Relaxed structures from a DFT study of these cases:
- HfCl4 adsorbed on a full inhibitor layer of diethyl sulfide (bound by Et2S → C2H5S* + C2H5*; 2.5 per nm²) on bare Ru(0001)
- the reaction HfCl4 → HfCl3* + Cl* at a full inhibitor layer of diethyl sulfide (bound by Et2S → C2H5S* + C2H5*; 2.5 per nm²) on bare Ru(0001)
- the reaction [C2H5S]* + HfCl4 → Cl* + [C2H5S]HfCl3 at a full inhibitor layer of diethyl sulfide (bound by Et2S → C2H5S* + C2H5*; 2.5 per nm²) on bare Ru(0001)
- HfCl4 adsorbed on a full inhibitor layer of diethyl sulfide (bound by Et2S → C2H5S* + C2H5*; 2.5 per nm²), less one molecule per cell, on bare Ru(0001)
- the reaction HfCl4 → HfCl3* + Cl* at a full inhibitor layer of diethyl sulfide (bound by Et2S → C2H5S* + C2H5*; 2.5 per nm²), less one molecule per cell, on bare Ru(0001)

They can include metastable forms and reference structures, such as a clean host or a free molecule. Learned potentials proposed many of the starting structures, and made any amorphous part.

A slab (C16Cl4H40HfRu100S4), relaxed in r2SCAN+rVV10 with the first 50 atoms held:
165
Lattice="13.485 0 0 -6.7425 11.6784 0 0 0 27.5" pbc="T T F"
Ru 0 1.557 6
Ru 2.697 1.557 6
Ru 5.394 1.557 6
Ru 8.091 1.557 6
Ru 10.788 1.557 6
Ru -1.349 3.893 6
Ru 1.348 3.893 6
Ru 4.045 3.893 6
Ru 6.742 3.893 6
Ru 9.439 3.893 6
Ru -2.697 6.229 6
Ru 0 6.229 6
Ru 2.697 6.229 6
Ru 5.394 6.229 6
Ru 8.091 6.229 6
Ru -4.046 8.564 6
Ru -1.349 8.564 6
Ru 1.348 8.564 6
Ru 4.045 8.564 6
Ru 6.742 8.564 6
Ru -5.394 10.9 6
Ru -2.697 10.9 6
Ru 0 10.9 6
Ru 2.697 10.9 6
Ru 5.394 10.9 6
Ru 1.348 0.779 8.126
Ru 4.045 0.779 8.126
Ru 6.742 0.779 8.126
Ru 9.439 0.779 8.126
Ru 12.136 0.779 8.126
Ru 0 3.114 8.126
Ru 2.697 3.114 8.126
Ru 5.394 3.114 8.126
Ru 8.091 3.114 8.126
Ru 10.788 3.114 8.126
Ru -1.349 5.45 8.126
Ru 1.348 5.45 8.126
Ru 4.045 5.45 8.126
Ru 6.742 5.45 8.126
Ru 9.439 5.45 8.126
Ru -2.697 7.786 8.126
Ru 0 7.786 8.126
Ru 2.697 7.786 8.126
Ru 5.394 7.786 8.126
Ru 8.091 7.786 8.126
Ru -4.046 10.121 8.126
Ru -1.349 10.121 8.126
Ru 1.348 10.121 8.126
Ru 4.045 10.121 8.126
Ru 6.742 10.121 8.126
Ru 0.013 1.56 10.25
Ru 4.034 3.879 10.2
Ru 6.723 3.894 10.24
Ru -0.001 6.226 10.236
Ru 2.692 6.221 10.236
Ru 5.396 6.226 10.244
Ru -4.045 8.56 10.23
Ru 1.347 8.574 10.238
Ru 4.045 8.575 10.24
Ru 6.752 8.555 10.24
Ru -5.376 10.913 10.206
Ru 0.021 10.892 10.23
Ru 2.691 10.898 10.23
Ru 5.393 10.898 10.228
Ru 10.781 1.546 10.263
Ru 2.695 1.565 10.265
Ru 5.391 1.568 10.26
Ru 8.098 1.552 10.258
Ru -1.357 3.899 10.281
Ru 1.355 3.876 10.255
Ru 9.447 3.898 10.262
Ru -2.699 6.223 10.26
Ru 8.101 6.224 10.261
Ru -1.349 8.561 10.266
Ru -2.691 10.904 10.259
Ru 6.767 0.74 12.28
Ru 1.376 0.767 12.306
Ru 12.18 0.763 12.296
Ru 2.742 3.144 12.316
Ru 5.415 3.126 12.321
Ru 8.03 3.131 12.276
Ru 10.764 3.096 12.314
Ru 1.363 5.418 12.313
Ru 4.012 5.441 12.309
Ru -1.345 5.455 12.331
Ru 6.749 5.459 12.29
Ru -2.698 7.787 12.323
Ru 0.02 7.792 12.32
Ru 2.731 7.801 12.301
Ru 5.398 7.781 12.31
Ru 8.084 7.789 12.318
Ru -1.296 10.123 12.29
Ru 1.337 10.147 12.336
Ru 4.026 10.132 12.316
Ru 6.743 10.127 12.283
Ru -4.055 10.161 12.303
Ru 4.048 0.784 12.377
Ru 9.454 0.852 12.364
Ru 0.02 3.07 12.365
Ru 9.447 5.428 12.364
S 0.061 6.229 14.035
S 4.024 7.014 14.05
S -4.073 8.643 14.008
C 0.192 10.783 14.044
S 5.424 10.77 14.035
H 6.739 0.207 14.226
H 10.442 2.802 14.228
H 7.544 3.017 14.18
C 6.438 3.266 14.175
H -0.836 10.325 14.226
C 9.993 1.751 14.284
H 6.566 5.486 14.407
C 9.264 5.358 14.519
H 10.866 1.163 14.561
Hf 2.04 1.921 14.731
H 6.027 2.429 14.748
H 8.765 4.42 14.745
Cl -0.244 2.892 14.833
H 8.555 6.151 14.758
Cl 4.158 0.629 14.854
C 6.251 4.559 14.939
H 1.232 9.245 15.146
H -2.306 4.658 15.24
H 5.198 4.683 15.169
H -2.471 6.411 15.234
C 1.057 10.317 15.219
H 2.023 10.817 15.182
H 8.078 1.353 15.33
C -3.007 5.477 15.41
C 9.056 1.798 15.506
H 5.465 9.052 15.632
C 5.603 10.125 15.748
C 3.63 7.259 15.84
C -4.417 8.892 15.805
H -5.002 9.809 15.812
H 8.886 2.816 15.865
H 6.833 4.58 15.87
C 0.166 6.001 15.877
H 3.381 8.32 15.904
Cl 2.973 3.745 15.986
H 1.087 5.44 16.032
H 2.728 6.671 15.992
H 6.635 10.334 16.013
H -0.664 5.342 16.112
H 8.447 8.046 16.106
H -0.654 7.971 16.238
H -2.493 9.772 16.221
H 0.58 10.536 16.183
H 9.512 1.249 16.333
H 10.186 5.449 16.472
H 5.713 7.169 16.47
H 3.614 10.63 16.455
Cl 1.342 0.554 16.608
C 0.094 7.297 16.653
H 1.045 7.824 16.663
C -3.175 9.037 16.651
C 4.659 10.769 16.734
H 11.605 0.16 16.815
C 4.725 6.853 16.808
H -2.659 8.086 16.766
H 4.741 5.776 16.953
H -3.463 9.396 17.642
H -0.181 7.08 17.689
H 4.811 10.326 17.722
H 4.534 7.323 17.777

A slab (C16Cl4H40HfRu100S4), relaxed in r2SCAN+rVV10 with the first 50 atoms held:
165
Lattice="13.485 0 0 -6.7425 11.6784 0 0 0 27.5" pbc="T T F"
Ru 0 1.557 6
Ru 2.697 1.557 6
Ru 5.394 1.557 6
Ru 8.091 1.557 6
Ru 10.788 1.557 6
Ru -1.349 3.893 6
Ru 1.348 3.893 6
Ru 4.045 3.893 6
Ru 6.742 3.893 6
Ru 9.439 3.893 6
Ru -2.697 6.229 6
Ru 0 6.229 6
Ru 2.697 6.229 6
Ru 5.394 6.229 6
Ru 8.091 6.229 6
Ru -4.046 8.564 6
Ru -1.349 8.564 6
Ru 1.348 8.564 6
Ru 4.045 8.564 6
Ru 6.742 8.564 6
Ru -5.394 10.9 6
Ru -2.697 10.9 6
Ru 0 10.9 6
Ru 2.697 10.9 6
Ru 5.394 10.9 6
Ru 1.348 0.779 8.126
Ru 4.045 0.779 8.126
Ru 6.742 0.779 8.126
Ru 9.439 0.779 8.126
Ru 12.136 0.779 8.126
Ru 0 3.114 8.126
Ru 2.697 3.114 8.126
Ru 5.394 3.114 8.126
Ru 8.091 3.114 8.126
Ru 10.788 3.114 8.126
Ru -1.349 5.45 8.126
Ru 1.348 5.45 8.126
Ru 4.045 5.45 8.126
Ru 6.742 5.45 8.126
Ru 9.439 5.45 8.126
Ru -2.697 7.786 8.126
Ru 0 7.786 8.126
Ru 2.697 7.786 8.126
Ru 5.394 7.786 8.126
Ru 8.091 7.786 8.126
Ru -4.046 10.121 8.126
Ru -1.349 10.121 8.126
Ru 1.348 10.121 8.126
Ru 4.045 10.121 8.126
Ru 6.742 10.121 8.126
Ru 8.1 1.54 10.223
Ru 10.766 1.548 10.238
Ru 0.007 1.558 10.246
Ru 4.047 3.876 10.218
Ru 6.719 3.892 10.248
Ru 9.453 3.904 10.241
Ru -2.697 6.207 10.228
Ru -0.006 6.227 10.24
Ru 2.691 6.222 10.237
Ru 5.396 6.216 10.242
Ru 8.112 6.22 10.233
Ru -4.049 8.569 10.245
Ru -1.336 8.563 10.243
Ru 1.354 8.582 10.247
Ru 4.046 8.575 10.244
Ru -5.384 10.899 10.191
Ru 2.694 1.561 10.275
Ru 5.382 1.57 10.269
Ru -1.344 3.893 10.259
Ru 1.348 3.876 10.281
Ru 6.753 8.57 10.254
Ru -2.706 10.909 10.27
Ru 0.018 10.892 10.273
Ru 2.691 10.889 10.252
Ru 5.401 10.89 10.254
Ru 1.35 0.739 12.286
Ru 6.758 0.786 12.275
Ru 9.482 0.815 12.34
Ru 12.127 0.798 12.278
Ru 8.077 3.109 12.256
Ru 10.767 3.13 12.293
Ru 1.333 5.439 12.304
Ru -1.37 5.455 12.31
Ru 4.064 5.452 12.278
Ru 6.786 5.461 12.292
Ru 9.396 5.482 12.343
Ru -2.712 7.784 12.289
Ru 0.017 7.795 12.309
Ru 2.735 7.782 12.305
Ru 5.4 7.773 12.292
Ru 8.097 7.759 12.299
Ru -4.054 10.104 12.341
Ru -1.352 10.11 12.306
Ru 4.08 10.116 12.349
Ru 6.748 10.143 12.327
Ru 4.054 0.783 12.376
Ru 0.009 3.08 12.361
Ru 5.484 3.094 12.355
Ru 2.739 3.161 12.357
Ru 1.331 10.146 12.376
S -0.07 6.241 14.049
C 10.476 1.607 14.072
C 6.723 2.555 14.062
H 7.855 2.83 14.072
H 10.605 2.761 14.139
C 8.209 6.13 14.068
S 4.029 6.935 14.051
S -2.757 9.244 14.065
H 11.526 1.252 14.208
H 7.13 5.773 14.203
H 8.087 7.251 14.247
H 6.764 1.447 14.264
S 5.499 10.467 14.258
C 0.935 10.412 14.48
Hf 1.832 1.491 14.679
H -0.135 10.292 14.667
H 1.176 11.45 14.716
Cl 2.933 3.673 14.776
Cl 4.161 0.668 14.876
Cl -0.176 2.913 14.922
H 1.45 8.448 15.218
H 2.792 9.582 15.208
H 6.323 4.276 15.303
H 8.992 4.508 15.288
C 8.946 5.599 15.303
H 9.973 5.964 15.314
H 5.744 8.311 15.309
C 9.847 1.284 15.429
C 6.281 3.192 15.379
C 1.72 9.491 15.392
H 8.807 1.606 15.497
H 9.881 0.207 15.598
H 5.261 2.908 15.623
C 5.973 9.325 15.632
H -1.37 5.143 15.705
C -0.82 6.082 15.741
H 7.057 9.431 15.705
C 3.631 6.793 15.849
H -1.527 6.91 15.786
H 2.677 6.267 15.861
C -3.181 9.156 15.868
H -3.587 8.152 16.013
H -3.974 9.889 16.017
H 10.409 1.767 16.237
H 6.929 2.881 16.208
H 8.453 5.906 16.235
H 3.471 7.817 16.177
H 4.72 5.027 16.44
H 5.675 6.515 16.525
H -1.132 8.802 16.519
H 1.531 9.726 16.452
Cl 1.252 0.228 16.634
C 4.681 6.087 16.674
H -1.667 10.476 16.653
H 0.882 5.267 16.777
C -1.986 9.44 16.755
H 4.207 9.694 16.845
C 0.184 6.101 16.869
H 0.745 7.036 16.897
C 5.294 9.723 16.928
H 5.584 10.732 17.218
H 4.429 6.194 17.733
H 5.594 9.041 17.729
H -0.342 5.995 17.822
H -2.265 9.267 17.798

A slab (C16H40Ru100S4), relaxed in r2SCAN+rVV10 with the first 50 atoms held:
160
Lattice="13.485 0 0 -6.7425 11.6784 0 0 0 25" pbc="T T F"
Ru 0 1.557 6
Ru 2.697 1.557 6
Ru 5.394 1.557 6
Ru 8.091 1.557 6
Ru 10.788 1.557 6
Ru -1.349 3.893 6
Ru 1.348 3.893 6
Ru 4.045 3.893 6
Ru 6.742 3.893 6
Ru 9.439 3.893 6
Ru -2.697 6.229 6
Ru 0 6.229 6
Ru 2.697 6.229 6
Ru 5.394 6.229 6
Ru 8.091 6.229 6
Ru -4.046 8.564 6
Ru -1.349 8.564 6
Ru 1.348 8.564 6
Ru 4.045 8.564 6
Ru 6.742 8.564 6
Ru -5.394 10.9 6
Ru -2.697 10.9 6
Ru 0 10.9 6
Ru 2.697 10.9 6
Ru 5.394 10.9 6
Ru 1.348 0.779 8.126
Ru 4.045 0.779 8.126
Ru 6.742 0.779 8.126
Ru 9.439 0.779 8.126
Ru 12.136 0.779 8.126
Ru 0 3.114 8.126
Ru 2.697 3.114 8.126
Ru 5.394 3.114 8.126
Ru 8.091 3.114 8.126
Ru 10.788 3.114 8.126
Ru -1.349 5.45 8.126
Ru 1.348 5.45 8.126
Ru 4.045 5.45 8.126
Ru 6.742 5.45 8.126
Ru 9.439 5.45 8.126
Ru -2.697 7.786 8.126
Ru 0 7.786 8.126
Ru 2.697 7.786 8.126
Ru 5.394 7.786 8.126
Ru 8.091 7.786 8.126
Ru -4.046 10.121 8.126
Ru -1.349 10.121 8.126
Ru 1.348 10.121 8.126
Ru 4.045 10.121 8.126
Ru 6.742 10.121 8.126
Ru 8.105 1.542 10.232
Ru 10.77 1.552 10.243
Ru -1.347 3.899 10.241
Ru 4.039 3.876 10.21
Ru 6.723 3.894 10.247
Ru -2.7 6.214 10.24
Ru -0.005 6.226 10.244
Ru 5.39 6.209 10.248
Ru 8.107 6.22 10.235
Ru -4.051 8.57 10.247
Ru 4.045 8.574 10.245
Ru -5.391 10.909 10.22
Ru 0.01 1.554 10.25
Ru 2.692 1.562 10.261
Ru 5.387 1.566 10.255
Ru 1.356 3.889 10.256
Ru 9.446 3.903 10.253
Ru 2.695 6.219 10.252
Ru -1.336 8.563 10.252
Ru 1.351 8.578 10.255
Ru 6.754 8.573 10.259
Ru -2.698 10.904 10.251
Ru 0.021 10.889 10.267
Ru 2.694 10.895 10.265
Ru 5.398 10.898 10.259
Ru 1.383 0.806 12.292
Ru 4.005 0.809 12.29
Ru 6.736 0.791 12.278
Ru 12.13 0.826 12.297
Ru 0.051 3.085 12.281
Ru 2.708 3.087 12.3
Ru 8.066 3.105 12.279
Ru 10.786 3.142 12.304
Ru -1.369 5.444 12.318
Ru 1.351 5.405 12.345
Ru 4.034 5.413 12.317
Ru 6.779 5.451 12.301
Ru -2.715 7.795 12.309
Ru 0.02 7.793 12.322
Ru 2.736 7.781 12.309
Ru 5.396 7.77 12.293
Ru 8.092 7.755 12.303
Ru -4.04 10.137 12.33
Ru -1.354 10.141 12.32
Ru 6.753 10.138 12.317
Ru 9.509 0.823 12.357
Ru 5.442 3.061 12.354
Ru 9.394 5.48 12.353
Ru 1.346 10.147 12.377
Ru 4.09 10.12 12.358
C 6.636 2.387 14.036
C 10.619 1.636 14.063
C 8.192 6.123 14.07
S -0.045 6.195 14.055
S 4.004 6.902 14.056
S -2.75 9.345 14.064
H 6.795 1.267 14.186
H 11.697 1.306 14.194
H 7.71 2.795 14.152
H 10.734 2.794 14.151
H 7.12 5.731 14.203
H 8.035 7.245 14.231
S 5.562 10.425 14.281
C 1.056 10.399 14.501
H -0.019 10.332 14.684
H 1.347 11.426 14.729
H 2.867 9.478 15.248
C 5.949 2.837 15.327
H 9.03 4.562 15.334
C 8.918 5.649 15.335
H 5.752 8.239 15.332
H 1.46 8.423 15.262
C 9.995 1.282 15.416
H 4.928 2.455 15.373
H 5.901 3.923 15.356
H 9.918 6.079 15.372
C 1.79 9.45 15.424
H 8.958 1.614 15.483
H 10.019 0.201 15.561
H -1.274 4.854 15.596
C 6.079 9.241 15.61
H 7.171 9.259 15.584
C -0.795 5.827 15.721
H 2.412 6.532 15.74
H -1.571 6.588 15.823
C 3.482 6.716 15.813
C -3.196 9.494 15.857
H -3.85 10.365 15.92
H 3.986 4.643 16.055
H -3.774 8.596 16.086
H 10.552 1.743 16.241
H 6.495 2.49 16.214
H 8.377 5.939 16.246
H 3.641 7.688 16.28
C 4.196 5.6 16.532
H 5.278 5.755 16.541
H 1.609 9.703 16.482
H -1.433 10.56 16.499
H -1.265 8.808 16.563
H 0.971 5.103 16.73
C -1.962 9.633 16.723
C 0.183 5.845 16.872
H 0.642 6.827 16.994
H 4.452 9.745 16.953
C 5.543 9.694 16.955
H 5.919 10.686 17.212
H 3.854 5.555 17.57
H 5.85 8.998 17.741
H -0.342 5.603 17.801
H -2.246 9.645 17.778

A slab (C16H40Ru100S4), relaxed in r2SCAN+rVV10 with the first 50 atoms held:
160
Lattice="13.485 0 0 -6.7425 11.6784 0 0 0 25" pbc="T T F"
Ru 0 1.557 6
Ru 2.697 1.557 6
Ru 5.394 1.557 6
Ru 8.091 1.557 6
Ru 10.788 1.557 6
Ru -1.349 3.893 6
Ru 1.348 3.893 6
Ru 4.045 3.893 6
Ru 6.742 3.893 6
Ru 9.439 3.893 6
Ru -2.697 6.229 6
Ru 0 6.229 6
Ru 2.697 6.229 6
Ru 5.394 6.229 6
Ru 8.091 6.229 6
Ru -4.046 8.564 6
Ru -1.349 8.564 6
Ru 1.348 8.564 6
Ru 4.045 8.564 6
Ru 6.742 8.564 6
Ru -5.394 10.9 6
Ru -2.697 10.9 6
Ru 0 10.9 6
Ru 2.697 10.9 6
Ru 5.394 10.9 6
Ru 1.348 0.779 8.126
Ru 4.045 0.779 8.126
Ru 6.742 0.779 8.126
Ru 9.439 0.779 8.126
Ru 12.136 0.779 8.126
Ru 0 3.114 8.126
Ru 2.697 3.114 8.126
Ru 5.394 3.114 8.126
Ru 8.091 3.114 8.126
Ru 10.788 3.114 8.126
Ru -1.349 5.45 8.126
Ru 1.348 5.45 8.126
Ru 4.045 5.45 8.126
Ru 6.742 5.45 8.126
Ru 9.439 5.45 8.126
Ru -2.697 7.786 8.126
Ru 0 7.786 8.126
Ru 2.697 7.786 8.126
Ru 5.394 7.786 8.126
Ru 8.091 7.786 8.126
Ru -4.046 10.121 8.126
Ru -1.349 10.121 8.126
Ru 1.348 10.121 8.126
Ru 4.045 10.121 8.126
Ru 6.742 10.121 8.126
Ru 0 1.552 10.232
Ru 5.393 1.568 10.247
Ru 10.784 1.558 10.233
Ru 4.047 3.904 10.226
Ru 6.733 3.882 10.246
Ru -2.696 6.23 10.248
Ru 0 6.232 10.224
Ru 8.1 6.224 10.241
Ru 6.741 8.547 10.247
Ru -4.046 8.562 10.241
Ru -1.351 8.562 10.245
Ru 4.048 8.562 10.238
Ru -2.694 10.89 10.244
Ru 5.381 10.907 10.25
Ru 2.687 1.555 10.265
Ru 8.099 1.554 10.266
Ru -1.358 3.901 10.252
Ru 1.346 3.898 10.254
Ru 9.442 3.893 10.258
Ru 2.697 6.23 10.251
Ru 5.39 6.226 10.251
Ru 1.337 8.567 10.28
Ru -5.385 10.91 10.256
Ru -0.006 10.894 10.252
Ru 2.702 10.918 10.258
Ru 4.037 0.742 12.292
Ru 1.36 0.765 12.341
Ru 6.72 0.778 12.279
Ru 12.096 0.763 12.324
Ru -0.012 3.11 12.305
Ru 2.717 3.145 12.299
Ru 5.374 3.136 12.304
Ru 8.104 3.123 12.302
Ru 10.771 3.117 12.287
Ru -1.4 5.417 12.345
Ru 4.039 5.377 12.333
Ru 9.394 5.373 12.335
Ru 1.343 5.45 12.326
Ru 6.771 5.462 12.29
Ru -2.708 7.788 12.323
Ru -0.016 7.829 12.345
Ru 2.702 7.772 12.325
Ru 5.41 7.755 12.324
Ru 8.067 7.781 12.316
Ru -4.058 10.134 12.324
Ru 1.35 10.137 12.306
Ru 4.065 10.121 12.312
Ru 6.742 10.112 12.259
Ru -1.318 10.194 12.336
Ru 9.415 0.751 12.364
S -0.042 1.566 14.003
C 4.06 4.03 14.036
S -0.013 6.244 13.996
S 4.099 8.542 14.036
S -4.142 8.596 14.035
C 8.244 4.688 14.071
C -1.349 11.53 14.059
H 4.466 0.509 14.213
H 6.228 0.615 14.19
H 3.185 3.296 14.181
H 4.967 3.325 14.185
H 7.984 3.584 14.212
H 7.238 5.188 14.255
C 9.045 0.045 14.358
H 1.617 10.834 14.411
H 3.278 11.316 14.629
H 7.663 1.523 15.233
H 7.07 10.024 15.219
H 10.03 4.433 15.268
C 4.041 4.88 15.312
C 9.114 5.027 15.288
H 3.149 5.51 15.319
H 4.914 5.535 15.341
H 9.412 6.076 15.273
H -0.383 10.049 15.321
C -1.283 10.667 15.324
C 8.631 1.056 15.425
H -2.142 9.998 15.363
H 9.368 1.863 15.474
H -4.981 10.956 15.626
H 1.43 3.408 15.736
C -0.025 1.825 15.831
C 0.113 6.401 15.829
C -4.717 8.823 15.79
H -1.436 7.89 15.929
H 5.56 8.176 15.885
C 4.498 8.425 15.852
C -5.56 10.072 15.902
H 2.125 1.812 16.018
H -0.89 2.46 16.034
H 0.968 7.062 15.989
H 8.211 7.916 16.035
H 4.04 4.26 16.218
H 8.585 4.826 16.23
H 0.352 5.403 16.205
H 3.926 7.574 16.222
H 4.718 10.55 16.174
H -1.277 11.284 16.233
H -0.186 0.845 16.284
C 1.28 2.461 16.258
H -1.992 6.251 16.266
H 8.583 0.588 16.419
C -1.17 6.951 16.414
H -3.82 8.866 16.412
C 4.179 9.701 16.6
H 3.113 9.927 16.56
H 7.55 10.188 16.925
H 1.281 2.649 17.335
H -1.051 7.129 17.486
H 4.471 9.599 17.649

A slab (C16H40Ru100S4), relaxed in r2SCAN+rVV10 with the first 50 atoms held:
160
Lattice="13.485 0 0 -6.7425 11.6784 0 0 0 25" pbc="T T F"
Ru 0 1.557 6
Ru 2.697 1.557 6
Ru 5.394 1.557 6
Ru 8.091 1.557 6
Ru 10.788 1.557 6
Ru -1.349 3.893 6
Ru 1.348 3.893 6
Ru 4.045 3.893 6
Ru 6.742 3.893 6
Ru 9.439 3.893 6
Ru -2.697 6.229 6
Ru 0 6.229 6
Ru 2.697 6.229 6
Ru 5.394 6.229 6
Ru 8.091 6.229 6
Ru -4.046 8.564 6
Ru -1.349 8.564 6
Ru 1.348 8.564 6
Ru 4.045 8.564 6
Ru 6.742 8.564 6
Ru -5.394 10.9 6
Ru -2.697 10.9 6
Ru 0 10.9 6
Ru 2.697 10.9 6
Ru 5.394 10.9 6
Ru 1.348 0.779 8.126
Ru 4.045 0.779 8.126
Ru 6.742 0.779 8.126
Ru 9.439 0.779 8.126
Ru 12.136 0.779 8.126
Ru 0 3.114 8.126
Ru 2.697 3.114 8.126
Ru 5.394 3.114 8.126
Ru 8.091 3.114 8.126
Ru 10.788 3.114 8.126
Ru -1.349 5.45 8.126
Ru 1.348 5.45 8.126
Ru 4.045 5.45 8.126
Ru 6.742 5.45 8.126
Ru 9.439 5.45 8.126
Ru -2.697 7.786 8.126
Ru 0 7.786 8.126
Ru 2.697 7.786 8.126
Ru 5.394 7.786 8.126
Ru 8.091 7.786 8.126
Ru -4.046 10.121 8.126
Ru -1.349 10.121 8.126
Ru 1.348 10.121 8.126
Ru 4.045 10.121 8.126
Ru 6.742 10.121 8.126
Ru 0.001 1.552 10.232
Ru 5.395 1.577 10.24
Ru 10.784 1.557 10.237
Ru 6.727 3.881 10.238
Ru -2.694 6.231 10.241
Ru 0.002 6.23 10.221
Ru 8.1 6.228 10.248
Ru -4.046 8.563 10.241
Ru -1.35 8.559 10.244
Ru 4.047 8.563 10.234
Ru -2.695 10.889 10.247
Ru -0.007 10.895 10.249
Ru 5.384 10.91 10.247
Ru 2.691 1.557 10.26
Ru 8.096 1.555 10.268
Ru -1.357 3.902 10.25
Ru 1.349 3.898 10.255
Ru 4.056 3.881 10.253
Ru 9.443 3.896 10.255
Ru 2.689 6.224 10.262
Ru 5.393 6.226 10.265
Ru 6.741 8.548 10.255
Ru 1.332 8.568 10.278
Ru -5.385 10.907 10.254
Ru 2.701 10.921 10.253
Ru 1.365 0.765 12.342
Ru 4.037 0.758 12.287
Ru 6.716 0.783 12.28
Ru 12.096 0.761 12.328
Ru -0.012 3.11 12.308
Ru 2.699 3.135 12.281
Ru 8.105 3.123 12.298
Ru 10.77 3.118 12.287
Ru -1.401 5.417 12.342
Ru 1.358 5.43 12.339
Ru 4.02 5.413 12.302
Ru 9.401 5.376 12.333
Ru 6.769 5.455 12.287
Ru -2.706 7.789 12.321
Ru 2.685 7.783 12.308
Ru 5.424 7.764 12.332
Ru 8.067 7.782 12.326
Ru -4.054 10.136 12.323
Ru 1.348 10.141 12.302
Ru 4.059 10.123 12.304
Ru 6.742 10.119 12.26
Ru -1.313 10.195 12.336
Ru 9.422 0.748 12.369
Ru 5.344 3.154 12.361
Ru -0.017 7.836 12.353
S -0.02 1.568 14.006
S -0.017 6.225 13.986
S 4.031 8.541 13.999
S -4.11 8.596 14.03
C 8.285 4.676 14.067
C -1.317 11.539 14.057
H 4.485 0.485 14.222
H 6.24 0.649 14.185
H 8.033 3.566 14.193
H 7.28 5.168 14.244
C 9.118 0.056 14.387
H 3.683 5.197 14.427
H 1.678 10.858 14.439
C 4.95 3.38 14.472
H 4.174 2.647 14.722
H 3.348 11.317 14.668
H 5.867 3.043 14.975
C 4.527 4.743 15.006
H 5.338 5.474 15.022
H 7.735 1.54 15.237
H 10.077 4.465 15.27
C 9.128 5.005 15.304
H 9.361 6.07 15.333
H -1.996 9.919 15.323
H -0.252 10.128 15.314
C -1.202 10.665 15.31
C 8.706 1.082 15.438
H -5.821 10.503 15.419
H 9.439 1.893 15.474
H 1.635 3.42 15.517
C 0.14 1.894 15.817
C 0.022 6.161 15.827
C 3.92 8.616 15.836
C -4.474 8.875 15.834
H -4.181 11.01 15.795
H 2.292 1.82 15.857
H 4.115 4.678 16.025
H 2.987 9.145 16.045
H 5.208 10.333 16.017
C 1.489 2.514 16.112
H -0.696 2.554 16.06
H -0.014 5.1 16.079
H -2.082 6.54 16.061
H 0.998 6.562 16.111
H -1.075 7.988 16.119
H 8.263 8.124 16.098
H 6.042 8.782 16.137
C -4.959 10.29 16.055
H 8.603 4.737 16.23
H 3.833 7.58 16.171
H -1.267 11.265 16.227
H -0.002 0.936 16.321
H 8.659 0.631 16.439
C -1.132 6.941 16.417
H -3.551 8.656 16.375
C 5.131 9.317 16.411
H -5.244 10.436 17.102
H 1.571 2.768 17.172
H -1.114 6.884 17.509
H 5.068 9.367 17.501
